Relaxed point defects in YZr5N4 (C2/m)

Each is one defect in a periodic cell, named by the atoms that it adds and removes. Nearby atoms may have rearranged, and its site needn't be the most stable one. Unless it was free, the lattice is the bulk crystal's, which may come from another functional.

One N vacancy (N23Y6Zr30), relaxed in r2SCANh:
59
Lattice="5.3259 -4.9718 6.4812 5.3259 4.9718 6.4812 -3.373 0 12.9721" pbc="T T T"
Zr -0.807 0 3.239
Zr 3.282 0 4.385
N 3.059 -1.668 5.9
N 3.059 1.668 5.9
Y 5.317 -1.683 6.505
Y -1.68 0 6.498
Y 5.317 1.683 6.505
N 0.572 0 7.088
Zr 2.789 0 7.443
Zr 2.772 -3.315 7.468
Zr 2.772 3.315 7.468
N 4.94 -3.312 8.191
N 4.935 0 8.212
N 4.94 3.312 8.191
Zr 0.196 -1.662 8.556
Zr 0.196 1.662 8.556
Zr 4.505 -1.648 9.724
Zr 4.505 1.648 9.724
Zr 8.771 -1.674 10.904
Zr 1.788 0 10.92
Zr 8.771 1.674 10.904
N 4.026 -3.32 11.252
N 4.022 0 11.25
N 4.026 3.32 11.252
Zr 6.185 -3.32 12.001
Zr 6.181 0 12.006
Zr 6.185 3.32 12.001
N 1.379 -1.652 12.391
N 8.378 0 12.375
N 1.379 1.652 12.391
Y 3.643 -1.654 12.979
Y 3.643 1.654 12.979
N 5.901 -1.648 13.545
N -1.112 0 13.506
N 5.901 1.648 13.545
Zr 1.088 -3.304 13.939
Zr 1.088 3.304 13.939
Zr 1.083 0 13.966
N 3.275 -3.323 14.704
N 3.251 0 14.74
N 3.275 3.323 14.704
Zr -1.52 -1.652 15.014
Zr 5.498 0 15.049
Zr -1.52 1.652 15.014
Zr 2.776 -1.695 16.171
Zr 2.776 1.695 16.171
Zr 7.135 -1.665 17.39
Zr 7.135 1.665 17.39
N 2.321 -3.306 17.711
N 2.321 3.306 17.711
Zr 4.505 -3.301 18.469
Zr 4.593 0 18.494
Zr 4.505 3.301 18.469
N 6.74 0 18.884
N 4.224 -1.664 20.003
N 4.224 1.664 20.003
Zr 3.811 0 21.478
Zr 8.113 0 22.689
Y 7.275 0 25.913
